Relaxed structures: Pnma Ru4Si3(001) on I4/m Ga2Te5(101)

2 cells of Ru4Si3(001) on 1 of Ga2Te5(101), with [1-10] along [1-1-1]; the film is strained by +2.0% and +0.0% in the plane and −0.8% along its normal. The learned potential PET-MAD placed the film on the substrate, for up to three pairs of terminations. DFT then relaxed up to 6 Å on each side of the interface, with the rest of the substrate held and the rest of the film rigid, and the same atoms of each slab alone.

The interface (10 Ga, 32 Ru, 24 Si and 25 Te atoms), relaxed in r2SCAN+rVV10:
91
Lattice="6.6256 0 0 1.7763 6.383 0 0 0 56" pbc="T T F"
Te 3.451 4.487 7.264
Te 6.546 1.798 8.26
Ga 2.31 2.756 8.702
Te 5.634 4.567 9.062
Te 3.327 0.951 10.292
Ga 0.714 0.62 10.52
Te 1.685 4.558 10.931
Te 6.384 1.681 12.762
Ga 7.345 5.58 13.178
Te 4.734 5.309 13.516
Te 2.256 1.714 14.481
Te 1.555 4.502 15.447
Ga 5.569 4.231 15.784
Te 4.754 1.747 16.201
Te 4.607 5.365 17.974
Ga 3.793 2.881 18.391
Te 1.181 2.61 18.728
Te 7.105 5.398 19.694
Te 4.628 1.803 20.659
Ga 2.016 1.532 20.997
Te 2.978 5.431 21.413
Te 1.055 2.666 23.187
Ga 0.24 0.182 23.603
Te 6.031 6.294 23.941
Te 3.553 2.699 24.906
Te 2.851 5.487 25.872
Ga 6.865 5.216 26.209
Te 6.051 2.732 26.626
Te 4.015 0.036 28.246
Ga 5.055 3.979 28.732
Te 2.515 3.692 29.103
Te 6.019 0.741 31.076
Ga 2.854 5.075 31.233
Te 6.037 3.959 31.378
Te 2.618 1.249 31.587
Ru 0.621 2.205 33.105
Ru 4.557 5.278 33.161
Si 4.913 0.152 33.304
Si 2.305 3.889 33.357
Ru 3.22 1.691 34.037
Si 5.176 3.162 34.395
Si 1.27 0.26 34.624
Ru 7.035 4.617 34.568
Ru 5.689 1.001 35.331
Ru 3.212 4.267 35.425
Ru 1.266 2.458 35.838
Ru 5.192 6.017 35.852
Si 3.485 1.915 36.563
Si 7.446 4.926 36.829
Ru 5.373 3.342 36.965
Ru 2.732 6.375 37.111
Ru 4.98 0.592 38.034
Ru 2.608 3.7 38.048
Si 7.139 2.143 38.098
Si 4.691 5.367 38.098
Ru 2.468 1.133 39.335
Si 4.458 2.655 39.276
Ru 6.669 4.324 39.335
Si 2.034 5.847 39.276
Si 4.431 0.099 40.41
Ru 6.418 1.621 40.353
Si 2.007 3.291 40.41
Ru 3.993 4.812 40.353
Si 1.759 0.596 41.601
Si 5.96 3.788 41.601
Ru 3.873 2.199 41.659
Ru 8.074 5.391 41.659
Ru 1.201 2.688 42.628
Ru 5.402 5.88 42.628
Si 5.561 0.968 43.061
Si 3.136 4.16 43.061
Ru 1.085 0.086 43.844
Ru 5.286 3.278 43.844
Ru 3.182 1.679 44.315
Ru 7.383 4.87 44.315
Si 1.075 2.599 45.2
Si 5.276 5.79 45.2
Ru 5.723 1.095 45.501
Ru 3.299 4.287 45.501
Ru 1.729 0.581 46.43
Ru 5.93 3.772 46.43
Si 3.871 2.205 46.547
Si 8.072 5.397 46.547
Ru 1.847 3.187 47.689
Ru 6.048 6.378 47.689
Si 6.505 1.694 47.799
Si 4.081 4.886 47.799
Ru 4.572 2.742 48.731
Ru 2.148 5.934 48.731
Si 2.367 1.067 48.759
Si 6.568 4.258 48.759

The slab of I4/m Ga2Te5(101) alone (10 Ga and 25 Te atoms), relaxed in r2SCAN+rVV10:
35
Lattice="6.6256 0 0 1.7763 6.383 0 0 0 38.4" pbc="T T F"
Te 3.451 4.487 6.772
Te 6.546 1.798 7.768
Ga 2.31 2.756 8.21
Te 5.634 4.567 8.57
Te 3.327 0.951 9.799
Ga 0.714 0.62 10.028
Te 1.685 4.558 10.439
Te 6.384 1.681 12.269
Ga 7.345 5.58 12.686
Te 4.734 5.309 13.023
Te 2.256 1.714 13.989
Te 1.555 4.502 14.954
Ga 5.569 4.231 15.292
Te 4.754 1.747 15.709
Te 4.607 5.365 17.482
Ga 3.793 2.881 17.898
Te 1.181 2.61 18.236
Te 7.105 5.398 19.201
Te 4.628 1.803 20.167
Ga 2.016 1.532 20.505
Te 2.978 5.431 20.921
Te 1.055 2.666 22.695
Ga 0.24 0.182 23.111
Te 6.031 6.294 23.448
Te 3.553 2.699 24.414
Te 2.851 5.487 25.38
Ga 6.865 5.216 25.717
Te 6.051 2.732 26.134
Te 5.891 6.239 27.96
Ga 5.099 3.793 28.379
Te 2.483 3.482 28.595
Te 1.94 6.246 29.835
Ga 3.485 1.657 30.17
Te 5.87 2.615 30.644
Te 4.117 6.326 31.628

The strained slab of Pnma Ru4Si3(001) alone (32 Ru and 24 Si atoms), relaxed in r2SCAN+rVV10:
56
Lattice="6.6256 0 0 1.7763 6.383 0 0 0 28.8" pbc="T T F"
Si 5.102 0.486 6.612
Si 2.54 3.857 6.612
Ru 7.115 2.08 6.715
Ru 4.615 5.368 6.715
Ru 3.312 1.785 7.448
Ru 7.227 4.759 7.597
Si 5.344 3.328 7.911
Si 1.39 0.324 8.04
Ru 5.738 1.041 8.822
Ru 3.246 4.32 8.822
Ru 1.231 2.616 9.261
Ru 5.33 5.941 9.261
Si 3.457 1.896 9.895
Si 7.541 4.999 9.972
Ru 5.333 3.32 10.42
Ru 1.043 0.061 10.479
Ru 5.018 0.587 11.458
Si 7.156 2.181 11.517
Ru 2.614 3.751 11.458
Si 4.726 5.38 11.517
Ru 2.469 1.141 12.741
Si 4.46 2.664 12.682
Ru 6.67 4.333 12.741
Si 2.035 5.856 12.682
Si 4.433 0.108 13.816
Ru 6.419 1.629 13.759
Si 2.008 3.3 13.816
Ru 3.994 4.821 13.759
Si 1.761 0.605 15.007
Si 5.962 3.796 15.007
Ru 3.874 2.208 15.065
Ru 8.075 5.399 15.065
Ru 1.202 2.697 16.034
Ru 5.403 5.888 16.034
Si 5.562 0.977 16.467
Si 3.137 4.169 16.467
Ru 1.086 0.095 17.25
Ru 5.287 3.287 17.25
Ru 3.183 1.687 17.721
Ru 7.384 4.879 17.721
Si 1.076 2.607 18.606
Si 5.277 5.799 18.606
Ru 5.724 1.104 18.907
Ru 3.3 4.295 18.907
Ru 1.73 0.59 19.836
Ru 5.931 3.781 19.836
Si 3.873 2.214 19.953
Si 8.074 5.405 19.953
Ru 4.273 0.004 21.095
Ru 1.848 3.195 21.095
Si 6.507 1.703 21.204
Si 4.082 4.894 21.204
Ru 4.574 2.751 22.137
Ru 2.149 5.942 22.137
Si 2.368 1.076 22.165
Si 6.569 4.267 22.165

The interface (10 Ga, 32 Ru, 24 Si and 25 Te atoms), relaxed in r2SCAN+rVV10:
91
Lattice="6.6256 0 0 1.7763 6.383 0 0 0 56" pbc="T T F"
Te 3.451 4.487 7.189
Te 6.546 1.798 8.185
Ga 2.31 2.756 8.627
Te 5.634 4.567 8.987
Te 3.327 0.951 10.216
Ga 0.714 0.62 10.445
Te 1.685 4.558 10.856
Te 6.384 1.681 12.686
Ga 7.345 5.58 13.103
Te 4.734 5.309 13.44
Te 2.256 1.714 14.406
Te 1.555 4.502 15.371
Ga 5.569 4.231 15.709
Te 4.754 1.747 16.125
Te 4.607 5.365 17.899
Ga 3.793 2.881 18.315
Te 1.181 2.61 18.653
Te 7.105 5.398 19.618
Te 4.628 1.803 20.584
Ga 2.016 1.532 20.922
Te 2.978 5.431 21.338
Te 1.055 2.666 23.111
Ga 0.24 0.182 23.528
Te 6.031 6.294 23.865
Te 3.553 2.699 24.831
Te 2.851 5.487 25.797
Ga 6.865 5.216 26.134
Te 6.051 2.732 26.551
Te 4.029 0.07 28.15
Ga 5.012 4.008 28.64
Te 2.539 3.668 29.332
Te 6.462 0.252 30.449
Te 6.207 3.095 30.91
Te 2.576 0.239 31.255
Ga 3.055 3.846 31.927
Ru 2.41 6.015 33.107
Si 3.118 1.484 33.344
Ru 5.042 3.058 33.284
Si 7.069 4.546 33.339
Si 6.945 1.859 34.23
Si 4.474 5.12 34.295
Ru 2.306 3.406 34.374
Ru 4.747 0.217 34.465
Ru 2.127 0.766 35.454
Si 1.925 5.616 35.518
Si 4.381 2.461 35.553
Ru 6.4 3.963 35.6
Ru 6.199 1.312 36.591
Ru 3.768 4.52 36.573
Si 1.503 2.792 36.878
Si 5.716 5.995 36.858
Ru 3.599 1.875 37.709
Ru 7.823 5.078 37.744
Ru 1.522 0.287 38.218
Ru 5.723 3.478 38.218
Si 5.995 1.168 39.002
Si 3.57 4.359 39.002
Ru 1.634 2.89 39.437
Ru 5.835 6.082 39.437
Ru 4.307 2.404 40.404
Ru 1.882 5.595 40.404
Si 2.19 0.794 40.463
Si 6.391 3.986 40.463
Si 4.855 0.31 41.654
Ru 6.856 1.819 41.713
Si 2.431 3.501 41.654
Ru 4.431 5.011 41.713
Ru 2.902 1.336 42.731
Ru 7.103 4.528 42.731
Si 4.9 2.842 42.788
Si 2.476 6.034 42.788
Ru 5.452 0.752 44.036
Si 0.937 2.358 43.978
Ru 3.027 3.943 44.036
Si 5.138 5.549 43.978
Ru 1.503 0.27 45.013
Ru 5.704 3.461 45.013
Si 3.795 2.007 45.516
Si 7.996 5.198 45.516
Ru 1.598 2.857 46.213
Ru 5.798 6.049 46.213
Ru 6.122 1.258 46.63
Ru 3.697 4.45 46.63
Si 1.701 0.419 47.492
Si 5.902 3.611 47.492
Ru 3.614 1.873 47.954
Ru 7.815 5.064 47.954
Ru 0.844 2.286 48.757
Ru 5.045 5.478 48.757
Si 5.465 0.765 48.853
Si 3.041 3.956 48.853

The strained slab of Pnma Ru4Si3(001) alone (32 Ru and 24 Si atoms), relaxed in r2SCAN+rVV10:
56
Lattice="6.6256 0 0 1.7763 6.383 0 0 0 28.8" pbc="T T F"
Si 2.868 1.308 6.609
Ru 5.012 2.937 6.63
Si 7.069 4.499 6.609
Ru 2.587 6.128 6.63
Ru 4.748 0.22 7.636
Si 6.937 1.883 7.579
Ru 2.324 3.411 7.636
Si 4.512 5.074 7.578
Si 4.341 2.427 8.844
Si 1.917 5.619 8.844
Ru 2.192 0.795 8.904
Ru 6.393 3.986 8.904
Ru 6.173 1.302 9.875
Ru 3.749 4.494 9.875
Si 1.529 2.808 10.168
Si 5.73 5.999 10.167
Ru 3.63 1.887 11.068
Ru 7.831 5.079 11.068
Ru 1.536 0.295 11.539
Ru 5.737 3.486 11.539
Si 6.008 1.176 12.323
Si 3.584 4.367 12.323
Ru 1.647 2.898 12.757
Ru 5.848 6.09 12.757
Ru 4.32 2.412 13.725
Ru 1.896 5.604 13.725
Si 2.203 0.803 13.784
Si 6.404 3.994 13.784
Si 4.869 0.318 14.974
Ru 6.869 1.827 15.033
Si 2.444 3.51 14.974
Ru 4.445 5.019 15.033
Ru 2.916 1.345 16.052
Si 4.914 2.85 16.109
Ru 7.117 4.536 16.052
Si 2.489 6.042 16.109
Si 0.951 2.366 17.299
Si 5.152 5.558 17.299
Ru 5.465 0.76 17.357
Ru 3.04 3.951 17.357
Ru 1.516 0.278 18.333
Ru 5.718 3.469 18.333
Si 3.808 2.015 18.837
Si 8.009 5.207 18.837
Ru 1.611 2.865 19.534
Ru 5.812 6.057 19.534
Ru 6.135 1.266 19.951
Ru 3.711 4.458 19.951
Si 1.714 0.427 20.813
Si 5.915 3.619 20.813
Ru 3.628 1.881 21.275
Ru 7.829 5.072 21.275
Ru 0.857 2.295 22.078
Ru 5.058 5.486 22.078
Si 5.479 0.773 22.173
Si 3.054 3.964 22.173

The interface (10 Ga, 32 Ru, 24 Si and 25 Te atoms), relaxed in r2SCAN+rVV10:
91
Lattice="6.6256 0 0 1.7763 6.383 0 0 0 56" pbc="T T F"
Te 3.451 4.487 7.29
Te 6.546 1.798 8.287
Ga 2.31 2.756 8.728
Te 5.634 4.567 9.089
Te 3.327 0.951 10.318
Ga 0.714 0.62 10.546
Te 1.685 4.558 10.957
Te 6.384 1.681 12.788
Ga 7.345 5.58 13.204
Te 4.734 5.309 13.542
Te 2.256 1.714 14.507
Te 1.555 4.502 15.473
Ga 5.569 4.231 15.81
Te 4.754 1.747 16.227
Te 4.607 5.365 18
Ga 3.793 2.881 18.417
Te 1.181 2.61 18.754
Te 7.105 5.398 19.72
Te 4.628 1.803 20.685
Ga 2.016 1.532 21.023
Te 2.978 5.431 21.439
Te 1.055 2.666 23.213
Ga 0.24 0.182 23.629
Te 6.031 6.294 23.967
Te 3.553 2.699 24.932
Te 2.851 5.487 25.898
Ga 6.865 5.216 26.236
Te 6.051 2.732 26.652
Te 4.008 0.061 28.263
Ga 5.006 3.975 28.758
Te 2.522 3.641 29.397
Te 6.414 0.232 30.332
Te 6.186 3.035 30.989
Te 2.493 0.236 31.366
Ga 3.052 3.852 31.997
Ru 2.37 5.968 33.198
Si 3.142 1.491 33.419
Ru 5.038 3.052 33.369
Si 7.037 4.557 33.454
Si 6.864 1.81 34.398
Ru 2.35 3.432 34.546
Si 4.389 5.046 34.467
Ru 4.808 0.275 34.604
Ru 2.129 0.76 35.476
Si 1.965 5.653 35.624
Si 4.419 2.496 35.672
Ru 6.382 3.965 35.671
Si 1.662 2.924 36.813
Si 5.879 6.118 36.822
Ru 6.256 1.348 36.877
Ru 3.806 4.565 36.856
Ru 3.54 1.834 37.806
Ru 7.786 5.05 37.859
Si 1.306 0.13 38.271
Si 5.481 3.299 38.267
Ru 1.025 2.432 39.052
Ru 5.226 5.624 39.052
Ru 5.55 0.837 39.535
Ru 3.125 4.029 39.535
Si 3.396 1.718 40.319
Si 7.597 4.91 40.319
Ru 1.46 0.249 40.754
Ru 5.661 3.44 40.754
Ru 1.708 2.954 41.721
Ru 5.909 6.146 41.721
Si 6.217 1.345 41.78
Si 3.793 4.536 41.78
Si 2.257 0.86 42.971
Ru 4.257 2.37 43.03
Si 6.458 4.052 42.971
Ru 1.833 5.561 43.03
Ru 6.929 1.887 44.048
Ru 4.505 5.078 44.048
Si 4.726 0.201 44.105
Si 2.302 3.393 44.105
Si 4.947 2.898 45.285
Si 2.522 6.089 45.285
Ru 2.834 1.289 45.393
Ru 7.035 4.48 45.393
Ru 5.505 0.803 46.29
Ru 3.081 3.995 46.29
Si 0.968 2.386 46.513
Si 5.168 5.577 46.513
Ru 1.325 0.143 47.574
Ru 5.525 3.335 47.574
Ru 3.486 1.781 48.005
Ru 7.687 4.973 48.005
Si 5.994 1.175 48.687
Si 3.57 4.366 48.687
Ru 1.383 2.699 48.769
Ru 5.584 5.89 48.769

The strained slab of Pnma Ru4Si3(001) alone (32 Ru and 24 Si atoms), relaxed in r2SCAN+rVV10:
56
Lattice="6.6256 0 0 1.7763 6.383 0 0 0 28.8" pbc="T T F"
Si 2.846 1.298 6.736
Si 7.047 4.489 6.736
Ru 4.994 2.93 6.757
Ru 2.57 6.121 6.757
Si 6.878 1.845 7.74
Si 4.454 5.036 7.74
Ru 4.753 0.23 7.791
Ru 2.328 3.421 7.791
Ru 2.181 0.793 9.008
Si 4.37 2.456 8.959
Ru 6.382 3.984 9.008
Si 1.946 5.647 8.959
Ru 6.202 1.331 10.131
Si 1.718 2.958 10.092
Ru 3.778 4.522 10.131
Si 5.919 6.149 10.092
Ru 3.596 1.867 11.182
Ru 7.797 5.059 11.182
Si 1.329 0.145 11.508
Si 5.53 3.336 11.508
Ru 1.018 2.425 12.333
Ru 5.219 5.617 12.333
Ru 5.543 0.83 12.816
Ru 3.119 4.022 12.816
Si 3.39 1.711 13.6
Si 7.591 4.902 13.6
Ru 1.453 0.242 14.034
Ru 5.654 3.433 14.034
Ru 1.702 2.947 15.002
Ru 5.903 6.139 15.002
Si 6.211 1.338 15.06
Si 3.786 4.529 15.06
Si 2.25 0.853 16.251
Ru 4.251 2.362 16.31
Si 6.451 4.045 16.251
Ru 1.826 5.554 16.31
Ru 6.923 1.88 17.329
Ru 4.498 5.071 17.329
Si 4.72 0.194 17.386
Si 2.295 3.385 17.386
Si 4.941 2.89 18.566
Si 2.516 6.082 18.566
Ru 2.828 1.282 18.673
Ru 7.028 4.473 18.673
Ru 5.499 0.796 19.571
Ru 3.074 3.988 19.571
Si 0.961 2.379 19.793
Si 5.162 5.57 19.793
Ru 1.318 0.136 20.855
Ru 5.519 3.327 20.855
Ru 3.479 1.774 21.285
Ru 7.681 4.965 21.285
Si 5.988 1.168 21.967
Si 3.563 4.359 21.967
Ru 1.376 2.691 22.05
Ru 5.577 5.883 22.05
